Relaxed structures from a DFT study of an adlayer of atomic Al on Ru(0001)

They can include metastable forms and reference structures, such as a clean host or a free molecule. Learned potentials proposed many of the starting structures, and made any amorphous part.

A slab (Al8Ru64), relaxed in rev-vdW-DF2 with the first 32 atoms held:
72
Lattice="10.8425 0 0 -5.4212 9.3898 0 0 0 22.5" pbc="T T F"
Ru 0 1.565 6
Ru 2.711 1.565 6
Ru 5.421 1.565 6
Ru 8.132 1.565 6
Ru -1.355 3.912 6
Ru 1.355 3.912 6
Ru 4.066 3.912 6
Ru 6.777 3.912 6
Ru -2.711 6.26 6
Ru 0 6.26 6
Ru 2.711 6.26 6
Ru 5.421 6.26 6
Ru -4.066 8.607 6
Ru -1.355 8.607 6
Ru 1.355 8.607 6
Ru 4.066 8.607 6
Ru 1.355 0.783 8.138
Ru 4.066 0.783 8.138
Ru 6.777 0.783 8.138
Ru 9.487 0.783 8.138
Ru 0 3.13 8.138
Ru 2.711 3.13 8.138
Ru 5.421 3.13 8.138
Ru 8.132 3.13 8.138
Ru -1.355 5.477 8.138
Ru 1.355 5.477 8.138
Ru 4.066 5.477 8.138
Ru 6.777 5.477 8.138
Ru -2.711 7.825 8.138
Ru 0 7.825 8.138
Ru 2.711 7.825 8.138
Ru 5.421 7.825 8.138
Ru 5.433 1.558 10.249
Ru 6.788 3.906 10.249
Ru -2.699 6.253 10.249
Ru -1.343 8.601 10.249
Ru 0.001 1.564 10.255
Ru 2.72 1.56 10.257
Ru 8.133 1.564 10.267
Ru -1.354 3.911 10.267
Ru 1.357 3.912 10.255
Ru 4.075 3.907 10.257
Ru 0.002 6.259 10.267
Ru 2.712 6.259 10.255
Ru 5.43 6.255 10.257
Ru -4.057 8.602 10.257
Ru 1.357 8.606 10.267
Ru 4.067 8.607 10.255
Ru 9.484 0.784 12.323
Ru -0.003 3.132 12.323
Ru 1.352 5.479 12.323
Ru 2.708 7.827 12.323
Ru 1.323 0.801 12.376
Ru 4.061 0.785 12.364
Ru 6.825 0.754 12.365
Ru 2.678 3.149 12.376
Ru 5.417 3.133 12.363
Ru 8.18 3.102 12.365
Ru -1.307 5.449 12.365
Ru 4.034 5.496 12.376
Ru 6.772 5.48 12.363
Ru -2.715 7.827 12.363
Ru 0.049 7.797 12.365
Ru 5.389 7.843 12.376
Al 5.525 1.506 14.419
Al 2.609 1.624 14.436
Al 6.879 3.854 14.419
Al 3.964 3.972 14.436
Al -2.607 6.201 14.419
Al 5.319 6.319 14.436
Al -1.252 8.549 14.419
Al -4.168 8.666 14.436

A slab (Al8Ru64), relaxed in rev-vdW-DF2 with the first 32 atoms held:
72
Lattice="10.8425 0 0 -5.4212 9.3898 0 0 0 22.5" pbc="T T F"
Ru 0 1.565 6
Ru 2.711 1.565 6
Ru 5.421 1.565 6
Ru 8.132 1.565 6
Ru -1.355 3.912 6
Ru 1.355 3.912 6
Ru 4.066 3.912 6
Ru 6.777 3.912 6
Ru -2.711 6.26 6
Ru 0 6.26 6
Ru 2.711 6.26 6
Ru 5.421 6.26 6
Ru -4.066 8.607 6
Ru -1.355 8.607 6
Ru 1.355 8.607 6
Ru 4.066 8.607 6
Ru 1.355 0.783 8.138
Ru 4.066 0.783 8.138
Ru 6.777 0.783 8.138
Ru 9.487 0.783 8.138
Ru 0 3.13 8.138
Ru 2.711 3.13 8.138
Ru 5.421 3.13 8.138
Ru 8.132 3.13 8.138
Ru -1.355 5.477 8.138
Ru 1.355 5.477 8.138
Ru 4.066 5.477 8.138
Ru 6.777 5.477 8.138
Ru -2.711 7.825 8.138
Ru 0 7.825 8.138
Ru 2.711 7.825 8.138
Ru 5.421 7.825 8.138
Ru 2.727 1.556 10.25
Ru 4.079 3.912 10.248
Ru 6.787 3.904 10.249
Ru -1.342 8.606 10.241
Ru -0.003 1.556 10.259
Ru 5.422 1.556 10.268
Ru 8.142 1.56 10.254
Ru -1.351 3.914 10.256
Ru 1.357 3.925 10.251
Ru -2.704 6.257 10.257
Ru 0.013 6.254 10.275
Ru 2.715 6.255 10.268
Ru 5.423 6.259 10.254
Ru -4.06 8.597 10.252
Ru 1.351 8.603 10.282
Ru 4.068 8.607 10.261
Ru 9.469 0.761 12.336
Ru 2.695 3.128 12.345
Ru 1.365 5.503 12.339
Ru 0.017 7.817 12.34
Ru 2.703 7.828 12.334
Ru 4.033 0.747 12.367
Ru 1.358 0.8 12.361
Ru 6.841 0.75 12.361
Ru 0.024 3.116 12.367
Ru 5.419 3.135 12.365
Ru 8.141 3.096 12.373
Ru -1.321 5.498 12.377
Ru 4.043 5.479 12.384
Ru 6.777 5.471 12.359
Ru -2.677 7.839 12.37
Ru 5.395 7.845 12.377
Al 5.4 1.403 14.337
Al 1.394 2.335 14.42
Al -1.237 3.865 14.392
Al 3.898 3.902 14.434
Al 6.821 3.861 14.435
Al -2.603 6.334 14.422
Al 5.322 6.34 14.417
Al -4.035 8.725 14.398

A slab (Al10Ru64), relaxed in rev-vdW-DF2 with the first 32 atoms held:
74
Lattice="10.8425 0 0 -5.4212 9.3898 0 0 0 22.5" pbc="T T F"
Ru 0 1.565 6
Ru 2.711 1.565 6
Ru 5.421 1.565 6
Ru 8.132 1.565 6
Ru -1.355 3.912 6
Ru 1.355 3.912 6
Ru 4.066 3.912 6
Ru 6.777 3.912 6
Ru -2.711 6.26 6
Ru 0 6.26 6
Ru 2.711 6.26 6
Ru 5.421 6.26 6
Ru -4.066 8.607 6
Ru -1.355 8.607 6
Ru 1.355 8.607 6
Ru 4.066 8.607 6
Ru 1.355 0.783 8.138
Ru 4.066 0.783 8.138
Ru 6.777 0.783 8.138
Ru 9.487 0.783 8.138
Ru 0 3.13 8.138
Ru 2.711 3.13 8.138
Ru 5.421 3.13 8.138
Ru 8.132 3.13 8.138
Ru -1.355 5.477 8.138
Ru 1.355 5.477 8.138
Ru 4.066 5.477 8.138
Ru 6.777 5.477 8.138
Ru -2.711 7.825 8.138
Ru 0 7.825 8.138
Ru 2.711 7.825 8.138
Ru 5.421 7.825 8.138
Ru 5.428 1.559 10.249
Ru -1.35 3.913 10.245
Ru 1.36 3.912 10.244
Ru 4.071 3.91 10.248
Ru 6.785 3.909 10.249
Ru -2.7 6.253 10.245
Ru 2.713 6.256 10.244
Ru -1.344 8.601 10.245
Ru 1.357 8.602 10.245
Ru 0.007 1.56 10.268
Ru 2.714 1.557 10.251
Ru 8.144 1.558 10.252
Ru 0.005 6.257 10.271
Ru 5.43 6.261 10.251
Ru -4.061 8.604 10.268
Ru 4.073 8.604 10.268
Ru 1.336 0.763 12.332
Ru 9.516 0.766 12.335
Ru 5.428 7.851 12.332
Ru 4.058 0.792 12.356
Ru 6.793 0.793 12.356
Ru 0.003 3.097 12.364
Ru 2.719 3.109 12.352
Ru 5.425 3.128 12.416
Ru 8.131 3.111 12.356
Ru -1.359 5.47 12.395
Ru 1.366 5.471 12.394
Ru 4.088 5.48 12.353
Ru 6.764 5.479 12.355
Ru -2.733 7.838 12.367
Ru 0.005 7.832 12.395
Ru 2.741 7.839 12.364
Al 3.919 2.259 14.45
Al -1.396 3.721 14.429
Al 1.405 3.72 14.425
Al 5.425 4.866 14.45
Al -2.892 6.311 14.428
Al 2.902 6.312 14.426
Al -1.49 8.739 14.428
Al 1.501 8.738 14.429
Al 6.933 2.257 14.452
Al 0.005 6.257 14.47

A slab (Al10Ru64), relaxed in rev-vdW-DF2 with the first 32 atoms held:
74
Lattice="10.8425 0 0 -5.4212 9.3898 0 0 0 22.5" pbc="T T F"
Ru 0 1.565 6
Ru 2.711 1.565 6
Ru 5.421 1.565 6
Ru 8.132 1.565 6
Ru -1.355 3.912 6
Ru 1.355 3.912 6
Ru 4.066 3.912 6
Ru 6.777 3.912 6
Ru -2.711 6.26 6
Ru 0 6.26 6
Ru 2.711 6.26 6
Ru 5.421 6.26 6
Ru -4.066 8.607 6
Ru -1.355 8.607 6
Ru 1.355 8.607 6
Ru 4.066 8.607 6
Ru 1.355 0.783 8.138
Ru 4.066 0.783 8.138
Ru 6.777 0.783 8.138
Ru 9.487 0.783 8.138
Ru 0 3.13 8.138
Ru 2.711 3.13 8.138
Ru 5.421 3.13 8.138
Ru 8.132 3.13 8.138
Ru -1.355 5.477 8.138
Ru 1.355 5.477 8.138
Ru 4.066 5.477 8.138
Ru 6.777 5.477 8.138
Ru -2.711 7.825 8.138
Ru 0 7.825 8.138
Ru 2.711 7.825 8.138
Ru 5.421 7.825 8.138
Ru 1.371 3.904 10.24
Ru 6.78 3.911 10.243
Ru -1.352 8.606 10.243
Ru 4.081 8.599 10.24
Ru 0.007 1.561 10.276
Ru 2.714 1.568 10.257
Ru 5.438 1.555 10.254
Ru 8.14 1.56 10.255
Ru -1.347 3.908 10.255
Ru 4.065 3.908 10.257
Ru -2.694 6.25 10.254
Ru 0.008 6.254 10.254
Ru 2.718 6.256 10.277
Ru 5.424 6.263 10.257
Ru -4.067 8.603 10.257
Ru 1.364 8.603 10.254
Ru 2.714 3.128 12.334
Ru 5.425 7.823 12.334
Ru 9.48 0.749 12.36
Ru 1.394 0.76 12.37
Ru 4.045 0.804 12.367
Ru 6.785 0.778 12.383
Ru 5.392 3.137 12.366
Ru 8.128 3.132 12.364
Ru 0.025 3.153 12.36
Ru 1.348 5.444 12.36
Ru -1.347 5.473 12.383
Ru 4.106 5.455 12.371
Ru 6.755 5.499 12.367
Ru -2.74 7.832 12.367
Ru -0.004 7.827 12.364
Ru 2.736 7.848 12.361
Al 0.076 1.522 14.343
Al 2.786 6.216 14.342
Al 8.178 1.542 14.449
Al -1.312 3.885 14.449
Al 6.598 4.015 14.439
Al 0.044 6.238 14.45
Al 1.397 8.581 14.45
Al -1.533 8.709 14.438
Al 5.275 1.649 14.457
Al -2.856 6.343 14.457

A slab (Al10Ru64), relaxed in rev-vdW-DF2 with the first 32 atoms held:
74
Lattice="10.8425 0 0 -5.4212 9.3898 0 0 0 22.5" pbc="T T F"
Ru 0 1.565 6
Ru 2.711 1.565 6
Ru 5.421 1.565 6
Ru 8.132 1.565 6
Ru -1.355 3.912 6
Ru 1.355 3.912 6
Ru 4.066 3.912 6
Ru 6.777 3.912 6
Ru -2.711 6.26 6
Ru 0 6.26 6
Ru 2.711 6.26 6
Ru 5.421 6.26 6
Ru -4.066 8.607 6
Ru -1.355 8.607 6
Ru 1.355 8.607 6
Ru 4.066 8.607 6
Ru 1.355 0.783 8.138
Ru 4.066 0.783 8.138
Ru 6.777 0.783 8.138
Ru 9.487 0.783 8.138
Ru 0 3.13 8.138
Ru 2.711 3.13 8.138
Ru 5.421 3.13 8.138
Ru 8.132 3.13 8.138
Ru -1.355 5.477 8.138
Ru 1.355 5.477 8.138
Ru 4.066 5.477 8.138
Ru 6.777 5.477 8.138
Ru -2.711 7.825 8.138
Ru 0 7.825 8.138
Ru 2.711 7.825 8.138
Ru 5.421 7.825 8.138
Ru 2.719 1.562 10.249
Ru -1.35 3.92 10.248
Ru 1.359 3.911 10.25
Ru 4.073 3.906 10.249
Ru 6.787 3.911 10.25
Ru -2.697 6.252 10.248
Ru -0.003 6.252 10.248
Ru -1.349 8.599 10.25
Ru 0.002 1.559 10.251
Ru 5.424 1.563 10.252
Ru 8.14 1.56 10.251
Ru 2.717 6.261 10.251
Ru 5.427 6.259 10.252
Ru -4.062 8.603 10.252
Ru 1.364 8.602 10.251
Ru 4.073 8.603 10.278
Ru 9.489 0.743 12.335
Ru 2.746 7.843 12.335
Ru 5.394 7.841 12.34
Ru 1.34 0.77 12.366
Ru 4.07 0.764 12.386
Ru 6.798 0.77 12.368
Ru 0.004 3.112 12.353
Ru 2.701 3.135 12.386
Ru 5.439 3.136 12.386
Ru 8.133 3.112 12.354
Ru -1.354 5.477 12.434
Ru 1.373 5.483 12.353
Ru 4.069 5.497 12.366
Ru 6.767 5.481 12.354
Ru -2.719 7.831 12.354
Ru 0.016 7.833 12.354
Al 1.178 2.29 14.443
Al 6.958 2.292 14.446
Al -1.353 3.746 14.425
Al 2.671 4.877 14.443
Al 5.466 4.878 14.445
Al -2.852 6.341 14.429
Al 0.145 6.341 14.425
Al -2.847 9.259 14.445
Al 0.139 9.26 14.446
Al 4.07 2.345 14.473

A slab (Al10Ru64), relaxed in rev-vdW-DF2 with the first 32 atoms held:
74
Lattice="10.8425 0 0 -5.4212 9.3898 0 0 0 22.5" pbc="T T F"
Ru 0 1.565 6
Ru 2.711 1.565 6
Ru 5.421 1.565 6
Ru 8.132 1.565 6
Ru -1.355 3.912 6
Ru 1.355 3.912 6
Ru 4.066 3.912 6
Ru 6.777 3.912 6
Ru -2.711 6.26 6
Ru 0 6.26 6
Ru 2.711 6.26 6
Ru 5.421 6.26 6
Ru -4.066 8.607 6
Ru -1.355 8.607 6
Ru 1.355 8.607 6
Ru 4.066 8.607 6
Ru 1.355 0.783 8.138
Ru 4.066 0.783 8.138
Ru 6.777 0.783 8.138
Ru 9.487 0.783 8.138
Ru 0 3.13 8.138
Ru 2.711 3.13 8.138
Ru 5.421 3.13 8.138
Ru 8.132 3.13 8.138
Ru -1.355 5.477 8.138
Ru 1.355 5.477 8.138
Ru 4.066 5.477 8.138
Ru 6.777 5.477 8.138
Ru -2.711 7.825 8.138
Ru 0 7.825 8.138
Ru 2.711 7.825 8.138
Ru 5.421 7.825 8.138
Ru 6.788 3.911 10.241
Ru 0.007 6.258 10.248
Ru 2.718 6.258 10.247
Ru 1.361 8.607 10.247
Ru 0.008 1.561 10.262
Ru 2.713 1.558 10.254
Ru 5.423 1.558 10.252
Ru 8.149 1.561 10.257
Ru -1.359 3.905 10.262
Ru 1.355 3.906 10.25
Ru 4.066 3.91 10.252
Ru -2.715 6.251 10.261
Ru 5.434 6.264 10.256
Ru -4.06 8.605 10.261
Ru -1.354 8.6 10.252
Ru 4.077 8.605 10.274
Ru 9.506 0.777 12.339
Ru -1.342 5.481 12.346
Ru 5.43 7.84 12.339
Ru 1.314 0.751 12.371
Ru 4.077 0.78 12.373
Ru 6.807 0.795 12.372
Ru 0.007 3.111 12.364
Ru 2.716 3.135 12.373
Ru 5.449 3.143 12.356
Ru 8.112 3.103 12.374
Ru 1.365 5.479 12.365
Ru 4.095 5.495 12.368
Ru 6.747 5.467 12.375
Ru -2.722 7.832 12.367
Ru 0.012 7.827 12.365
Ru 2.747 7.842 12.371
Al 2.634 1.519 14.416
Al 5.604 1.668 14.449
Al -1.429 3.789 14.397
Al 4.251 4.015 14.448
Al -2.849 6.249 14.398
Al 2.858 6.338 14.45
Al 1.502 8.687 14.45
Al 1.325 3.866 14.458
Al -0.002 6.255 14.451
Al -1.409 8.6 14.456

A slab (Al12Ru64), relaxed in rev-vdW-DF2 with the first 32 atoms held:
76
Lattice="10.8425 0 0 -5.4212 9.3898 0 0 0 22.5" pbc="T T F"
Ru 0 1.565 6
Ru 2.711 1.565 6
Ru 5.421 1.565 6
Ru 8.132 1.565 6
Ru -1.355 3.912 6
Ru 1.355 3.912 6
Ru 4.066 3.912 6
Ru 6.777 3.912 6
Ru -2.711 6.26 6
Ru 0 6.26 6
Ru 2.711 6.26 6
Ru 5.421 6.26 6
Ru -4.066 8.607 6
Ru -1.355 8.607 6
Ru 1.355 8.607 6
Ru 4.066 8.607 6
Ru 1.355 0.783 8.138
Ru 4.066 0.783 8.138
Ru 6.777 0.783 8.138
Ru 9.487 0.783 8.138
Ru 0 3.13 8.138
Ru 2.711 3.13 8.138
Ru 5.421 3.13 8.138
Ru 8.132 3.13 8.138
Ru -1.355 5.477 8.138
Ru 1.355 5.477 8.138
Ru 4.066 5.477 8.138
Ru 6.777 5.477 8.138
Ru -2.711 7.825 8.138
Ru 0 7.825 8.138
Ru 2.711 7.825 8.138
Ru 5.421 7.825 8.138
Ru 2.712 1.562 10.245
Ru 8.134 1.563 10.233
Ru -1.355 3.907 10.25
Ru 4.074 3.911 10.246
Ru 2.712 6.255 10.25
Ru -4.066 8.598 10.248
Ru 1.358 8.606 10.246
Ru -0.001 1.562 10.256
Ru 5.421 1.562 10.25
Ru 1.359 3.907 10.251
Ru 6.785 3.914 10.258
Ru -2.703 6.256 10.262
Ru 0.005 6.257 10.251
Ru 5.424 6.263 10.251
Ru -1.349 8.603 10.255
Ru 4.081 8.607 10.259
Ru 5.427 7.825 12.337
Ru 1.359 0.755 12.351
Ru 4.06 0.778 12.389
Ru 6.799 0.788 12.357
Ru 9.461 0.763 12.372
Ru 0.003 3.12 12.365
Ru 2.718 3.129 12.371
Ru 5.429 3.134 12.398
Ru 8.135 3.111 12.361
Ru -1.351 5.469 12.375
Ru 1.366 5.475 12.366
Ru 4.089 5.499 12.365
Ru 6.758 5.502 12.373
Ru -2.728 7.838 12.367
Ru 0.015 7.828 12.373
Ru 2.742 7.833 12.359
Al -0.057 1.277 14.42
Al 6.838 3.958 14.45
Al -2.847 6.35 14.44
Al 2.643 1.499 14.456
Al 5.519 1.536 14.481
Al -1.379 3.77 14.455
Al 1.339 3.893 14.468
Al 4.089 3.989 14.471
Al 0.018 6.259 14.454
Al 2.872 6.364 14.452
Al -1.368 8.565 14.467
Al 1.6 8.72 14.454

A slab (Al12Ru64), relaxed in rev-vdW-DF2 with the first 32 atoms held:
76
Lattice="10.8425 0 0 -5.4212 9.3898 0 0 0 22.5" pbc="T T F"
Ru 0 1.565 6
Ru 2.711 1.565 6
Ru 5.421 1.565 6
Ru 8.132 1.565 6
Ru -1.355 3.912 6
Ru 1.355 3.912 6
Ru 4.066 3.912 6
Ru 6.777 3.912 6
Ru -2.711 6.26 6
Ru 0 6.26 6
Ru 2.711 6.26 6
Ru 5.421 6.26 6
Ru -4.066 8.607 6
Ru -1.355 8.607 6
Ru 1.355 8.607 6
Ru 4.066 8.607 6
Ru 1.355 0.783 8.138
Ru 4.066 0.783 8.138
Ru 6.777 0.783 8.138
Ru 9.487 0.783 8.138
Ru 0 3.13 8.138
Ru 2.711 3.13 8.138
Ru 5.421 3.13 8.138
Ru 8.132 3.13 8.138
Ru -1.355 5.477 8.138
Ru 1.355 5.477 8.138
Ru 4.066 5.477 8.138
Ru 6.777 5.477 8.138
Ru -2.711 7.825 8.138
Ru 0 7.825 8.138
Ru 2.711 7.825 8.138
Ru 5.421 7.825 8.138
Ru 2.725 1.557 10.237
Ru 8.128 1.558 10.238
Ru 4.077 3.913 10.244
Ru 6.777 3.914 10.246
Ru -2.712 6.259 10.246
Ru 0.004 6.267 10.238
Ru 2.72 6.258 10.245
Ru -4.061 8.598 10.244
Ru 4.072 8.6 10.245
Ru 0.004 1.568 10.255
Ru 5.426 1.552 10.258
Ru -1.345 3.906 10.254
Ru 1.355 3.907 10.255
Ru 5.426 6.257 10.26
Ru -1.342 8.61 10.258
Ru 1.352 8.609 10.257
Ru 1.346 0.783 12.343
Ru 9.501 0.784 12.342
Ru 0.004 3.128 12.342
Ru 2.706 3.138 12.343
Ru 5.425 3.136 12.348
Ru 8.141 3.138 12.343
Ru -1.358 5.465 12.343
Ru 1.361 5.464 12.342
Ru -2.714 7.819 12.348
Ru 2.721 7.819 12.346
Ru 4.055 0.789 12.421
Ru 6.792 0.79 12.418
Ru 4.049 5.465 12.412
Ru 6.797 5.466 12.41
Ru 0.001 7.808 12.418
Ru 5.424 7.845 12.412
Al 2.48 1.698 14.434
Al 8.371 1.699 14.436
Al 0.003 5.985 14.436
Al 0.002 0.292 14.454
Al 5.429 1.695 14.457
Al -2.459 4.55 14.455
Al 2.459 4.547 14.454
Al 5.423 4.559 14.471
Al -3.948 7.109 14.471
Al 3.951 7.109 14.471
Al -1.464 8.536 14.457
Al 1.477 8.537 14.456

A slab (Al12Ru64), relaxed in rev-vdW-DF2 with the first 32 atoms held:
76
Lattice="10.8425 0 0 -5.4212 9.3898 0 0 0 22.5" pbc="T T F"
Ru 0 1.565 6
Ru 2.711 1.565 6
Ru 5.421 1.565 6
Ru 8.132 1.565 6
Ru -1.355 3.912 6
Ru 1.355 3.912 6
Ru 4.066 3.912 6
Ru 6.777 3.912 6
Ru -2.711 6.26 6
Ru 0 6.26 6
Ru 2.711 6.26 6
Ru 5.421 6.26 6
Ru -4.066 8.607 6
Ru -1.355 8.607 6
Ru 1.355 8.607 6
Ru 4.066 8.607 6
Ru 1.355 0.783 8.138
Ru 4.066 0.783 8.138
Ru 6.777 0.783 8.138
Ru 9.487 0.783 8.138
Ru 0 3.13 8.138
Ru 2.711 3.13 8.138
Ru 5.421 3.13 8.138
Ru 8.132 3.13 8.138
Ru -1.355 5.477 8.138
Ru 1.355 5.477 8.138
Ru 4.066 5.477 8.138
Ru 6.777 5.477 8.138
Ru -2.711 7.825 8.138
Ru 0 7.825 8.138
Ru 2.711 7.825 8.138
Ru 5.421 7.825 8.138
Ru 2.71 1.56 10.249
Ru 5.429 1.561 10.248
Ru 1.365 3.907 10.249
Ru 4.07 3.915 10.249
Ru 6.775 3.907 10.25
Ru -1.351 8.611 10.25
Ru 4.07 8.605 10.243
Ru 0.003 1.562 10.253
Ru 8.138 1.564 10.253
Ru -1.351 3.916 10.251
Ru -2.699 6.253 10.252
Ru -0.001 6.254 10.251
Ru 2.715 6.259 10.253
Ru 5.427 6.259 10.253
Ru -4.063 8.603 10.253
Ru 1.359 8.602 10.253
Ru -1.351 5.475 12.333
Ru 1.348 0.776 12.38
Ru 4.068 0.781 12.365
Ru 6.787 0.776 12.376
Ru 9.488 0.776 12.382
Ru -0.018 3.146 12.357
Ru 2.712 3.129 12.365
Ru 5.423 3.129 12.365
Ru 8.155 3.149 12.357
Ru 1.332 5.484 12.357
Ru 4.068 5.487 12.38
Ru 6.804 5.483 12.357
Ru -2.702 7.798 12.357
Ru -0.006 7.795 12.357
Ru 2.717 7.827 12.382
Ru 5.419 7.826 12.382
Al 1.18 4.013 14.435
Al 6.957 4.011 14.434
Al -1.351 8.4 14.434
Al -0.042 1.609 14.465
Al 2.702 1.556 14.468
Al 5.439 1.554 14.472
Al 8.18 1.611 14.465
Al 4.069 3.924 14.468
Al 2.65 6.274 14.465
Al 5.49 6.272 14.465
Al -4.043 8.541 14.464
Al 1.338 8.543 14.465

A slab (Al12Ru64), relaxed in rev-vdW-DF2 with the first 32 atoms held:
76
Lattice="10.8425 0 0 -5.4212 9.3898 0 0 0 22.5" pbc="T T F"
Ru 0 1.565 6
Ru 2.711 1.565 6
Ru 5.421 1.565 6
Ru 8.132 1.565 6
Ru -1.355 3.912 6
Ru 1.355 3.912 6
Ru 4.066 3.912 6
Ru 6.777 3.912 6
Ru -2.711 6.26 6
Ru 0 6.26 6
Ru 2.711 6.26 6
Ru 5.421 6.26 6
Ru -4.066 8.607 6
Ru -1.355 8.607 6
Ru 1.355 8.607 6
Ru 4.066 8.607 6
Ru 1.355 0.783 8.138
Ru 4.066 0.783 8.138
Ru 6.777 0.783 8.138
Ru 9.487 0.783 8.138
Ru 0 3.13 8.138
Ru 2.711 3.13 8.138
Ru 5.421 3.13 8.138
Ru 8.132 3.13 8.138
Ru -1.355 5.477 8.138
Ru 1.355 5.477 8.138
Ru 4.066 5.477 8.138
Ru 6.777 5.477 8.138
Ru -2.711 7.825 8.138
Ru 0 7.825 8.138
Ru 2.711 7.825 8.138
Ru 5.421 7.825 8.138
Ru 2.711 1.564 10.25
Ru 5.427 1.567 10.249
Ru 8.142 1.563 10.25
Ru -1.355 3.904 10.243
Ru 1.364 3.904 10.243
Ru 4.073 3.903 10.243
Ru 6.78 3.903 10.242
Ru -2.699 6.265 10.248
Ru 0.006 6.265 10.241
Ru 2.711 6.265 10.247
Ru 5.427 6.266 10.249
Ru -4.06 8.603 10.249
Ru 0.005 1.564 10.264
Ru -1.351 8.6 10.253
Ru 1.363 8.6 10.253
Ru 4.072 8.604 10.251
Ru -1.345 5.485 12.335
Ru 1.353 5.484 12.335
Ru 4.068 5.49 12.327
Ru 6.783 5.489 12.327
Ru 1.359 0.765 12.384
Ru 4.075 0.775 12.355
Ru 6.771 0.775 12.354
Ru 9.486 0.765 12.383
Ru 0.002 3.135 12.383
Ru 2.719 3.129 12.388
Ru 5.423 3.128 12.379
Ru 8.126 3.129 12.39
Ru -2.714 7.818 12.388
Ru 0.003 7.827 12.409
Ru 2.719 7.817 12.388
Ru 5.424 7.823 12.39
Al 2.787 1.406 14.443
Al 8.063 1.405 14.443
Al -1.367 4.04 14.442
Al 1.374 4.039 14.444
Al 4.099 4.054 14.432
Al 6.748 4.051 14.432
Al 4.079 6.989 14.45
Al 5.424 0.236 14.458
Al 0.004 1.413 14.452
Al -1.395 6.941 14.465
Al 1.394 6.938 14.465
Al 6.765 6.985 14.45

A slab (Al14Ru64), relaxed in rev-vdW-DF2 with the first 32 atoms held:
78
Lattice="10.8425 0 0 -5.4212 9.3898 0 0 0 22.5" pbc="T T F"
Ru 0 1.565 6
Ru 2.711 1.565 6
Ru 5.421 1.565 6
Ru 8.132 1.565 6
Ru -1.355 3.912 6
Ru 1.355 3.912 6
Ru 4.066 3.912 6
Ru 6.777 3.912 6
Ru -2.711 6.26 6
Ru 0 6.26 6
Ru 2.711 6.26 6
Ru 5.421 6.26 6
Ru -4.066 8.607 6
Ru -1.355 8.607 6
Ru 1.355 8.607 6
Ru 4.066 8.607 6
Ru 1.355 0.783 8.138
Ru 4.066 0.783 8.138
Ru 6.777 0.783 8.138
Ru 9.487 0.783 8.138
Ru 0 3.13 8.138
Ru 2.711 3.13 8.138
Ru 5.421 3.13 8.138
Ru 8.132 3.13 8.138
Ru -1.355 5.477 8.138
Ru 1.355 5.477 8.138
Ru 4.066 5.477 8.138
Ru 6.777 5.477 8.138
Ru -2.711 7.825 8.138
Ru 0 7.825 8.138
Ru 2.711 7.825 8.138
Ru 5.421 7.825 8.138
Ru 8.134 1.561 10.239
Ru -1.348 3.908 10.23
Ru 6.773 3.908 10.232
Ru -2.708 6.265 10.232
Ru 0.005 6.26 10.239
Ru 5.419 6.261 10.235
Ru 0 1.563 10.252
Ru 2.714 1.563 10.256
Ru 5.426 1.562 10.253
Ru 1.357 3.913 10.252
Ru 4.068 3.914 10.252
Ru 2.711 6.257 10.252
Ru -4.066 8.604 10.252
Ru -1.35 8.605 10.253
Ru 1.355 8.607 10.254
Ru 4.068 8.608 10.252
Ru 8.134 3.16 12.331
Ru -1.38 5.46 12.331
Ru 6.801 5.463 12.331
Ru 1.352 0.781 12.379
Ru 4.071 0.78 12.376
Ru 6.785 0.797 12.401
Ru 9.481 0.798 12.398
Ru -0.012 3.137 12.36
Ru 2.711 3.134 12.379
Ru 5.433 3.135 12.359
Ru 1.339 5.476 12.398
Ru 4.082 5.478 12.396
Ru -2.709 7.813 12.36
Ru -0.009 7.81 12.401
Ru 2.71 7.825 12.396
Ru 5.429 7.811 12.396
Al -2.712 4.696 14.43
Al -0.018 1.623 14.487
Al 2.715 1.562 14.481
Al 5.443 1.624 14.488
Al 8.133 1.852 14.472
Al 1.296 3.899 14.487
Al 4.129 3.899 14.486
Al -0.247 6.116 14.472
Al 5.666 6.119 14.47
Al 2.713 6.229 14.483
Al -4.023 8.559 14.486
Al -1.395 8.559 14.488
Al 1.334 8.62 14.487
Al 4.094 8.621 14.483
